Relaxed surfaces of HfSiGe (Cmcm)

Miller indices refer to the conventional cell with roughly a = 3.7 Å, b = 15.1 Å, c = 3.7 Å. A slab's termination, or an adsorbate's site, needn't be the most stable one. Unless it was free, the lattice is the bulk crystal's, which may come from another functional.

A (010) slab (4 Ge, 4 Hf and 4 Si atoms), relaxed in r2SCAN:
12
Lattice="3.6903 0 0 0 3.7104 0 0 0 28.1584" pbc="T T F"
Ge 0.923 0 7.63
Hf 2.768 1.855 8.278
Si 2.768 0 10.358
Si 0.923 1.855 10.365
Hf 0.923 0 12.463
Ge 2.768 1.855 13.182
Ge 0.923 1.855 14.976
Hf 2.768 0 15.695
Si 0.923 0 17.801
Si 2.768 1.855 17.793
Hf 0.923 1.855 19.88
Ge 2.768 0 20.529

A (021) slab (10 Ge, 10 Hf and 10 Si atoms), relaxed in r2SCAN:
30
Lattice="3.7104 0 0 1.8552 8.3286 0 0 0 30.6735" pbc="T T F"
Ge 3.71 5.922 7.455
Si 3.71 2.033 7.954
Hf 1.855 7.733 8.684
Hf 1.855 4.108 8.754
Si 1.855 1.336 9.464
Ge 3.71 6.118 9.919
Ge 3.71 3.707 10.694
Si 3.71 0.477 11.229
Hf 1.855 6.116 11.927
Hf 1.855 2.36 12.158
Si 3.71 8.001 12.853
Ge 3.71 4.573 13.191
Ge 3.71 2.21 14.127
Si 1.855 7.178 14.524
Hf 1.855 4.484 15.208
Hf 1.855 0.727 15.465
Si 3.71 6.362 16.149
Ge 3.71 3 16.547
Ge 3.71 0.638 17.483
Si 1.855 5.538 17.82
Hf 1.855 2.851 18.516
Hf 3.71 7.424 18.746
Si 3.71 4.734 19.444
Ge 3.71 1.504 19.979
Ge 1.855 7.421 20.755
Si 1.855 3.874 21.21
Hf 1.855 1.102 21.919
Hf 3.71 5.806 21.99
Si 3.71 3.178 22.719
Ge 1.855 7.617 23.218

A (001) slab (8 Ge, 8 Hf and 8 Si atoms), relaxed in r2SCAN:
24
Lattice="3.7104 0 0 1.8552 7.4663 0 0 0 27.9162" pbc="T T F"
Ge 3.71 6.94 7.295
Hf 3.71 1.59 7.622
Si 1.855 3.658 7.614
Hf 1.855 5.885 9.223
Si 3.71 3.748 9.276
Ge 1.855 0.854 9.388
Hf 3.71 1.651 11.212
Si 1.855 3.75 11.193
Ge 3.71 6.524 11.154
Ge 1.855 0.857 13.024
Si 3.71 3.743 13.018
Hf 1.855 5.843 13.033
Hf 3.71 1.623 14.883
Si 1.855 3.723 14.899
Ge 3.71 6.61 14.892
Si 3.71 3.717 16.723
Hf 1.855 5.815 16.705
Ge 1.855 0.943 16.763
Ge 3.71 6.612 18.528
Si 1.855 3.718 18.64
Hf 3.71 1.581 18.693
Si 3.71 3.809 20.302
Hf 1.855 5.877 20.294
Ge 1.855 0.527 20.622

A (151) slab (12 Ge, 12 Hf and 12 Si atoms), relaxed in r2SCAN:
36
Lattice="5.2331 0 0 -1.3437 9.9265 0 0 0 26.6232" pbc="T T F"
Ge 3.274 5.777 7.47
Hf 0.648 5.571 8.216
Si -0.665 7.934 8.531
Si 1.911 7.948 8.557
Ge 4.462 1.15 8.803
Hf 1.882 0.491 8.972
Ge 0.738 3.09 9.141
Hf 3.293 3.896 9.912
Si -0.653 6.291 10.464
Si 1.967 6.287 10.462
Hf 3.263 8.799 10.812
Ge 3.331 1.478 11.234
Ge 0.644 9.21 11.296
Hf 0.691 2.117 11.836
Si 2 4.527 12.343
Si 4.606 4.536 12.361
Hf 0.674 6.975 12.852
Ge 3.303 7.51 13.199
Ge -0.644 9.781 13.425
Hf 3.328 0.389 13.771
Si 2.003 2.837 14.28
Si 4.63 2.828 14.262
Hf 3.312 5.247 14.788
Ge 2.015 8.081 15.327
Ge 0.672 5.887 15.39
Hf -0.603 8.492 15.811
Si 2.036 1.078 16.161
Si 4.656 1.074 16.159
Hf 0.71 3.469 16.711
Ge 3.265 4.275 17.482
Hf 2.121 6.873 17.651
Ge -0.459 6.215 17.82
Si 0.749 9.343 18.066
Si 3.324 9.357 18.092
Hf 3.355 1.793 18.407
Ge 0.729 1.587 19.153
